Relaxed point defects in Co2FeGa (Fm-3m)

Each is one defect in a periodic cell, named by the atoms that it adds and removes. Nearby atoms may have rearranged, and its site needn't be the most stable one. Unless it was free, the lattice is the bulk crystal's, which may come from another functional.

One interstitial H atom (Co8Fe4Ga4H, net moment 21.3 μB), relaxed in r2SCAN with the lattice free:
17
Lattice="0 -0.0028 -5.7133 5.6969 0 0 0 -5.7229 -0.0028" pbc="T T T"
Fe 0.003 -2.85 -5.686
Ga 2.852 -2.797 -5.662
Ga 0.003 -0.005 -5.688
Fe 2.852 -0.065 -5.634
Co 1.428 -4.289 -4.269
Co 4.276 -4.289 -4.269
Co 1.419 -1.428 -4.256
Co 4.284 -1.428 -4.256
Fe 2.852 -2.841 -2.86
Ga 2.852 -0.007 -2.861
Ga 0.003 -2.847 -2.849
Fe 0.003 -0.008 -2.849
Co 1.364 -4.286 -1.427
Co 4.34 -4.286 -1.427
Co 1.429 -1.426 -1.413
Co 4.275 -1.426 -1.413
H 2.852 -4.437 -0.995
